Relaxed crystal structures

Sc2TeSe (R3m), relaxed in r2SCAN+rVV10:
{"group": "R3m", "cell": {"a": 3.881, "c": 20.609}, "sites": [["Sc", "3a", 0, 0, 0], ["Sc", "3a", 0, 0, 0.1878], ["Te", "3a", 0, 0, 0.4258], ["Se", "3a", 0, 0, 0.5964]]}

Cs2Mo6Te3Se3 (P-6), relaxed in r2SCAN+rVV10:
{"group": "P-6", "cell": {"a": 9.909, "c": 4.534}, "sites": [["Cs", "1c", "1/3", "2/3", 0], ["Cs", "1f", "2/3", "1/3", 0.5], ["Mo", "3j", 0.0229, 0.1632, 0], ["Mo", "3k", 0.1646, 0.1417, 0.5], ["Se", "3j", 0.3265, 0.2798, 0], ["Te", "3k", 0.0497, 0.3513, 0.5]]}

CsTa8Si2Te8 (P4/m), no spin, relaxed in r2SCAN+rVV10:
{"group": "P4/m", "cell": {"a": 10.323, "c": 4.812}, "sites": [["Cs", "1a", 0, 0, 0], ["Ta", "4j", 0.3053, 0.3977, 0], ["Ta", "4k", 0.2889, 0.5643, 0.5], ["Si", "2h", 0.5, 0.5, 0.2501], ["Te", "4j", 0.1354, 0.6153, 0], ["Te", "4k", 0.1604, 0.3185, 0.5]]}

Ta4SiTe4 (P4/m), no spin, relaxed in r2SCAN+rVV10:
{"group": "P4/m", "cell": {"a": 10.521, "c": 4.793}, "sites": [["Ta", "4j", 0.3061, 0.4019, 0], ["Ta", "4k", 0.2932, 0.5673, 0.5], ["Si", "2h", 0.5, 0.5, 0.25], ["Te", "4j", 0.1429, 0.6176, 0], ["Te", "4k", 0.1641, 0.3298, 0.5]]}

CsNb8Si2Te8 (P4/m), relaxed in r2SCAN+rVV10:
{"group": "P4/m", "cell": {"a": 10.295, "c": 4.862}, "sites": [["Cs", "1a", 0, 0, 0], ["Nb", "4j", 0.3031, 0.3964, 0], ["Nb", "4k", 0.2861, 0.5646, 0.5], ["Si", "2h", 0.5, 0.5, 0.2502], ["Te", "4j", 0.135, 0.6151, 0], ["Te", "4k", 0.1602, 0.3176, 0.5]]}

CsNb16Si4Te16 (P4/m), relaxed in r2SCAN+rVV10:
{"group": "P4/m", "cell": {"a": 10.411, "c": 9.689}, "sites": [["Cs", "1a", 0, 0, 0], ["Nb", "4j", 0.3032, 0.399, 0], ["Nb", "4k", 0.3035, 0.3987, 0.5], ["Nb", "8l", 0.2885, 0.5667, 0.2501], ["Si", "2h", 0.5, 0.5, 0.1251], ["Si", "2h", 0.5, 0.5, 0.3751], ["Te", "4j", 0.139, 0.6169, 0], ["Te", "4k", 0.1394, 0.6162, 0.5], ["Te", "8l", 0.1622, 0.3246, 0.2499]]}

CsNb16Si4Te8Se8 (P4/m), relaxed in r2SCAN+rVV10:
{"group": "P4/m", "cell": {"a": 9.962, "c": 9.537}, "sites": [["Cs", "1a", 0, 0, 0], ["Nb", "4j", 0.2991, 0.3887, 0], ["Nb", "4k", 0.2996, 0.3881, 0.5], ["Nb", "8l", 0.2749, 0.5634, 0.2502], ["Si", "2h", 0.5, 0.5, 0.1254], ["Si", "2h", 0.5, 0.5, 0.3747], ["Se", "4j", 0.1435, 0.6036, 0], ["Se", "4k", 0.1436, 0.6022, 0.5], ["Te", "8l", 0.1509, 0.3051, 0.2503]]}

RbNb16Si4Te16 (P4/m), relaxed in r2SCAN+rVV10:
{"group": "P4/m", "cell": {"a": 10.395, "c": 9.69}, "sites": [["Rb", "1a", 0, 0, 0], ["Nb", "4j", 0.3024, 0.3996, 0], ["Nb", "4k", 0.3029, 0.399, 0.5], ["Nb", "8l", 0.2884, 0.5675, 0.2502], ["Si", "2h", 0.5, 0.5, 0.1251], ["Si", "2h", 0.5, 0.5, 0.3751], ["Te", "4j", 0.1389, 0.6186, 0], ["Te", "4k", 0.1392, 0.6173, 0.5], ["Te", "8l", 0.1613, 0.3253, 0.2499]]}

RbGe4Nb16Te16 (P4/m), relaxed in r2SCAN+rVV10:
{"group": "P4/m", "cell": {"a": 10.415, "c": 9.777}, "sites": [["Rb", "1a", 0, 0, 0], ["Nb", "4j", 0.2984, 0.3981, 0], ["Nb", "4k", 0.2988, 0.3975, 0.5], ["Nb", "8l", 0.2844, 0.5692, 0.2502], ["Ge", "2h", 0.5, 0.5, 0.1251], ["Ge", "2h", 0.5, 0.5, 0.375], ["Te", "4j", 0.1388, 0.6198, 0], ["Te", "4k", 0.1391, 0.6184, 0.5], ["Te", "8l", 0.1605, 0.3257, 0.2498]]}

RbGe4Nb16Te16 (C2/m), relaxed in r2SCAN+rVV10:
{"group": "C2/m", "cell": {"a": 39.954, "b": 4.89, "c": 10.485, "beta": 99.5}, "sites": [["Rb", "2a", 0, 0, 0], ["Ge", "8j", 0.1316, 0.2501, 0.6691], ["Nb", "4i", 0.1528, 0, 0.8933], ["Nb", "4i", 0.1109, 0, 0.4463], ["Nb", "4i", 0.1874, 0, 0.6246], ["Nb", "4i", 0.0759, 0, 0.7144], ["Nb", "4i", 0.1068, 0.5, 0.8581], ["Nb", "4i", 0.1562, 0.5, 0.4794], ["Nb", "4i", 0.1858, 0.5, 0.7956], ["Nb", "4i", 0.0767, 0.5, 0.544], ["Te", "4i", 0.0908, 0, 0.9906], ["Te", "4i", 0.1733, 0, 0.3501], ["Te", "4i", 0.2231, 0, 0.8808], ["Te", "4i", 0.0407, 0, 0.4546], ["Te", "4i", 0.1672, 0.5, 0.0447], ["Te", "4i", 0.0954, 0.5, 0.2944], ["Te", "4i", 0.2255, 0.5, 0.596], ["Te", "4i", 0.0361, 0.5, 0.7455]]}

RbGe4Nb16Te16 (Pm), relaxed in r2SCAN+rVV10:
{"group": "Pm", "cell": {"a": 19.743, "b": 4.888, "c": 10.57, "beta": 85.14}, "sites": [["Rb", "1a", 0.2133, 0, 0.4283], ["Ge", "2c", -0.001, 0.2501, -0.0344], ["Ge", "2c", 0.5285, 0.2501, 0.545], ["Nb", "1a", 0.0593, 0, 0.1477], ["Nb", "1a", 0.9381, 0, 0.7826], ["Nb", "1a", 0.103, 0, 0.8395], ["Nb", "1a", 0.8955, 0, 0.0922], ["Nb", "1b", 0.9687, 0.5, 0.1865], ["Nb", "1b", 0.0298, 0.5, 0.7462], ["Nb", "1b", 0.1156, 0.5, 0.0052], ["Nb", "1b", 0.8837, 0.5, 0.9253], ["Nb", "1b", 0.5612, 0.5, 0.7542], ["Nb", "1b", 0.4947, 0.5, 0.3352], ["Nb", "1b", 0.6429, 0.5, 0.4629], ["Nb", "1b", 0.4132, 0.5, 0.6256], ["Nb", "1a", 0.4709, 0, 0.7501], ["Nb", "1a", 0.5861, 0, 0.3398], ["Nb", "1a", 0.6333, 0, 0.6347], ["Nb", "1a", 0.4238, 0, 0.4564], ["Te", "1a", 0.9456, 0, 0.3339], ["Te", "1a", 0.0502, 0, 0.5978], ["Te", "1a", 0.1959, 0, 0.0324], ["Te", "1a", 0.8036, 0, 0.901], ["Te", "1b", 0.1002, 0.5, 0.2773], ["Te", "1b", 0.8984, 0.5, 0.6545], ["Te", "1b", 0.174, 0.5, 0.7486], ["Te", "1b", 0.8259, 0.5, 0.1795], ["Te", "1b", 0.4307, 0.5, 0.8902], ["Te", "1b", 0.6247, 0.5, 0.1982], ["Te", "1b", 0.7038, 0.5, 0.6956], ["Te", "1b", 0.3511, 0.5, 0.3897], ["Te", "1a", 0.5861, 0, 0.895], ["Te", "1a", 0.4709, 0, 0.1954], ["Te", "1a", 0.7221, 0, 0.4102], ["Te", "1a", 0.3347, 0, 0.6837]]}
